Relaxed surfaces of ONi4F6 (P4/mbm)

Miller indices refer to the conventional cell with roughly a = 9.6 Å, c = 3.0 Å. A slab's termination, or an adsorbate's site, needn't be the most stable one. Unless it was free, the lattice is the bulk crystal's, which may come from another functional.

A (110) slab (24 F, 16 Ni and 4 O atoms), relaxed in r2SCAN:
44
Lattice="3.0271 0 0 0 13.7423 0 0 0 26.3943" pbc="T T F"
F 0 10.296 6.987
F 1.514 2.166 7.719
F 1.514 4.711 7.735
Ni 0 3.438 7.757
Ni 1.514 10.298 8.162
F 1.514 8.258 8.431
F 1.514 12.336 8.421
F 0 0.676 9.726
Ni 0 8.22 9.717
O 0 10.302 9.75
Ni 0 12.386 9.707
Ni 1.514 1.945 9.786
O 0 3.434 9.775
Ni 1.514 4.918 9.804
F 0 6.188 9.757
F 1.514 8.3 11.041
F 1.514 12.317 11.032
Ni 1.514 10.308 11.16
F 1.514 2.113 11.764
F 1.514 4.725 11.782
Ni 0 3.418 11.938
F 0 10.311 12.515
F 0 3.401 13.88
Ni 0 10.295 14.457
F 1.514 8.987 14.613
F 1.514 11.6 14.631
Ni 1.514 3.405 15.236
F 1.514 1.396 15.364
F 1.514 5.412 15.354
O 0 3.411 16.646
F 0 7.525 16.638
Ni 1.514 8.794 16.591
O 0 10.279 16.62
Ni 1.514 11.768 16.609
Ni 0 1.327 16.689
Ni 0 5.493 16.678
F 0 13.037 16.669
F 1.514 1.376 17.974
F 1.514 5.454 17.964
Ni 1.514 3.415 18.233
Ni 0 10.275 18.638
F 1.514 9.001 18.66
F 1.514 11.547 18.676
F 0 3.417 19.409

A (110) slab with CO added as an adsorbate (1 C, 48 F, 32 Ni and 9 O atoms), relaxed in r2SCAN with the first 44 atoms held:
90
Lattice="6.0541 0 0 0 13.7423 0 0 0 26.3943" pbc="T T F"
F 0 10.296 5.737
F 3.027 10.296 5.737
F 1.514 2.166 6.469
F 4.541 2.166 6.469
Ni 0 3.438 6.507
Ni 3.027 3.438 6.507
F 1.514 4.711 6.485
F 4.541 4.711 6.485
Ni 1.514 10.298 6.912
Ni 4.541 10.298 6.912
F 1.514 8.258 7.181
F 4.541 8.258 7.181
F 1.514 12.336 7.171
F 4.541 12.336 7.171
F 0 0.676 8.476
F 3.027 0.676 8.476
Ni 1.514 1.945 8.536
Ni 4.541 1.945 8.536
O 0 3.434 8.525
O 3.027 3.434 8.525
F 0 6.188 8.507
F 3.027 6.188 8.507
Ni 0 8.22 8.467
Ni 3.027 8.22 8.467
O 0 10.302 8.5
O 3.027 10.302 8.5
Ni 0 12.386 8.457
Ni 3.027 12.386 8.457
Ni 1.514 4.918 8.554
Ni 4.541 4.918 8.554
F 1.514 8.3 9.791
F 4.541 8.3 9.791
F 1.514 12.317 9.782
F 4.541 12.317 9.782
Ni 1.514 10.308 9.91
Ni 4.541 10.308 9.91
F 1.514 2.113 10.514
F 4.541 2.113 10.514
F 1.514 4.725 10.532
F 4.541 4.725 10.532
Ni 0 3.418 10.688
Ni 3.027 3.418 10.688
F 0 10.311 11.265
F 3.027 10.311 11.265
F 0 3.407 12.629
F 3.027 3.407 12.629
Ni 0 10.294 13.212
Ni 3.027 10.293 13.209
F 1.506 8.989 13.364
F 4.548 8.989 13.365
F 1.507 11.597 13.376
F 4.547 11.597 13.376
Ni 1.514 3.412 13.983
Ni 4.541 3.412 13.983
F 1.513 1.404 14.104
F 4.542 1.404 14.104
F 1.512 5.417 14.103
F 4.542 5.417 14.103
Ni 1.508 8.802 15.344
Ni 4.547 8.802 15.345
O 3.027 10.282 15.347
Ni 0 1.33 15.429
Ni 3.027 1.326 15.426
O 0 3.415 15.394
O 3.027 3.415 15.393
Ni 0 5.499 15.429
Ni 3.027 5.502 15.424
F 0.001 7.524 15.396
F 3.027 7.529 15.366
Ni 1.508 11.769 15.355
Ni 4.547 11.769 15.356
F 0.001 13.047 15.41
F 3.027 13.041 15.387
O 0.002 10.285 15.45
F 1.515 1.377 16.716
F 4.539 1.377 16.716
F 1.516 5.457 16.716
F 4.539 5.457 16.716
Ni 1.515 3.416 16.974
Ni 4.54 3.416 16.974
F 1.543 8.986 17.392
F 4.512 8.986 17.392
Ni 3.028 10.284 17.352
F 1.539 11.572 17.401
F 4.517 11.572 17.401
Ni 0.001 10.275 17.528
F 0 3.418 18.154
F 3.027 3.418 18.155
C 0.006 10.228 19.492
O 0.013 10.171 20.612

A (110) slab (48 F, 32 Ni and 8 O atoms), relaxed in r2SCAN with the first 44 atoms held:
88
Lattice="6.0541 0 0 0 13.7423 0 0 0 26.3943" pbc="T T F"
F 0 10.296 5.737
F 3.027 10.296 5.737
F 1.514 2.166 6.469
F 4.541 2.166 6.469
Ni 0 3.438 6.507
Ni 3.027 3.438 6.507
F 1.514 4.711 6.485
F 4.541 4.711 6.485
Ni 1.514 10.298 6.912
Ni 4.541 10.298 6.912
F 1.514 8.258 7.181
F 4.541 8.258 7.181
F 1.514 12.336 7.171
F 4.541 12.336 7.171
F 0 0.676 8.476
F 3.027 0.676 8.476
Ni 1.514 1.945 8.536
Ni 4.541 1.945 8.536
O 0 3.434 8.525
O 3.027 3.434 8.525
F 0 6.188 8.507
F 3.027 6.188 8.507
Ni 0 8.22 8.467
Ni 3.027 8.22 8.467
O 0 10.302 8.5
O 3.027 10.302 8.5
Ni 0 12.386 8.457
Ni 3.027 12.386 8.457
Ni 1.514 4.918 8.554
Ni 4.541 4.918 8.554
F 1.514 8.3 9.791
F 4.541 8.3 9.791
F 1.514 12.317 9.782
F 4.541 12.317 9.782
Ni 1.514 10.308 9.91
Ni 4.541 10.308 9.91
F 1.514 2.113 10.514
F 4.541 2.113 10.514
F 1.514 4.725 10.532
F 4.541 4.725 10.532
Ni 0 3.418 10.688
Ni 3.027 3.418 10.688
F 0 10.311 11.265
F 3.027 10.311 11.265
F 3.026 3.4 12.629
F 6.053 3.4 12.629
Ni 3.026 10.295 13.207
Ni 6.053 10.295 13.208
F 1.512 8.988 13.363
F 4.54 8.988 13.363
F 1.512 11.599 13.382
F 4.54 11.599 13.382
Ni 1.513 3.402 13.984
Ni 4.54 3.402 13.984
F 1.513 1.393 14.112
F 4.539 1.393 14.112
F 1.513 5.41 14.1
F 4.539 5.411 14.1
Ni 1.512 8.793 15.341
Ni 4.539 8.793 15.341
Ni 3.026 1.324 15.438
Ni 6.053 1.324 15.437
O 3.026 3.409 15.392
O 6.053 3.409 15.392
Ni 3.026 5.492 15.425
Ni 6.053 5.492 15.424
F 3.026 7.525 15.384
F 6.053 7.524 15.385
O 3.025 10.277 15.371
O 6.053 10.277 15.373
Ni 1.512 11.765 15.361
Ni 4.539 11.765 15.362
F 3.026 13.033 15.418
F 6.053 13.034 15.418
F 1.512 1.375 16.722
F 4.54 1.375 16.722
F 1.512 5.454 16.71
F 4.54 5.454 16.71
Ni 1.512 3.414 16.979
Ni 4.54 3.414 16.979
F 1.511 8.997 17.411
F 4.539 8.997 17.411
Ni 3.025 10.27 17.39
Ni 6.052 10.271 17.391
F 1.511 11.543 17.43
F 4.539 11.543 17.43
F 3.026 3.417 18.154
F 6.053 3.417 18.154

A (110) slab with CO added as an adsorbate (1 C, 48 F, 32 Ni and 9 O atoms), relaxed in HSE06+D4 with the first 44 atoms held:
90
Lattice="6.0541 0 0 0 13.7423 0 0 0 26.3943" pbc="T T F"
F 0 10.296 5.737
F 3.027 10.296 5.737
F 1.514 2.166 6.469
F 4.541 2.166 6.469
Ni 0 3.438 6.507
Ni 3.027 3.438 6.507
F 1.514 4.711 6.485
F 4.541 4.711 6.485
Ni 1.514 10.298 6.912
Ni 4.541 10.298 6.912
F 1.514 8.258 7.181
F 4.541 8.258 7.181
F 1.514 12.336 7.171
F 4.541 12.336 7.171
F 0 0.676 8.476
F 3.027 0.676 8.476
Ni 1.514 1.945 8.536
Ni 4.541 1.945 8.536
O 0 3.434 8.525
O 3.027 3.434 8.525
F 0 6.188 8.507
F 3.027 6.188 8.507
Ni 0 8.22 8.467
Ni 3.027 8.22 8.467
O 0 10.302 8.5
O 3.027 10.302 8.5
Ni 0 12.386 8.457
Ni 3.027 12.386 8.457
Ni 1.514 4.918 8.554
Ni 4.541 4.918 8.554
F 1.514 8.3 9.791
F 4.541 8.3 9.791
F 1.514 12.317 9.782
F 4.541 12.317 9.782
Ni 1.514 10.308 9.91
Ni 4.541 10.308 9.91
F 1.514 2.113 10.514
F 4.541 2.113 10.514
F 1.514 4.725 10.532
F 4.541 4.725 10.532
Ni 0 3.418 10.688
Ni 3.027 3.418 10.688
F 0 10.311 11.265
F 3.027 10.311 11.265
F 0.001 3.402 12.629
F 3.028 3.402 12.629
Ni 0.002 10.299 13.208
Ni 3.029 10.298 13.201
F 1.51 8.992 13.365
F 4.547 8.992 13.364
F 1.51 11.602 13.382
F 4.547 11.602 13.382
Ni 1.515 3.407 13.981
Ni 4.542 3.407 13.981
F 1.515 1.394 14.121
F 4.543 1.394 14.121
F 1.515 5.42 14.107
F 4.543 5.42 14.107
Ni 1.511 8.798 15.338
Ni 4.548 8.798 15.338
Ni 0.002 1.319 15.45
Ni 3.029 1.317 15.448
O 0.001 3.414 15.407
O 3.028 3.414 15.407
Ni 0.002 5.506 15.435
Ni 3.029 5.508 15.433
F 0.002 7.531 15.397
F 3.029 7.535 15.375
O 0.002 10.285 15.422
O 3.029 10.283 15.358
Ni 1.511 11.771 15.357
Ni 4.547 11.771 15.357
F 0.002 13.038 15.43
F 3.029 13.034 15.41
F 1.516 1.375 16.737
F 4.541 1.375 16.737
F 1.516 5.463 16.723
F 4.541 5.463 16.723
Ni 1.516 3.419 17.008
Ni 4.542 3.419 17.008
F 1.549 8.98 17.41
F 4.51 8.98 17.41
Ni 3.029 10.275 17.355
F 1.547 11.566 17.428
F 4.511 11.566 17.428
Ni 0.002 10.27 17.534
F 0.002 3.423 18.186
F 3.029 3.423 18.187
C 0.003 10.251 19.596
O 0.008 10.221 20.71
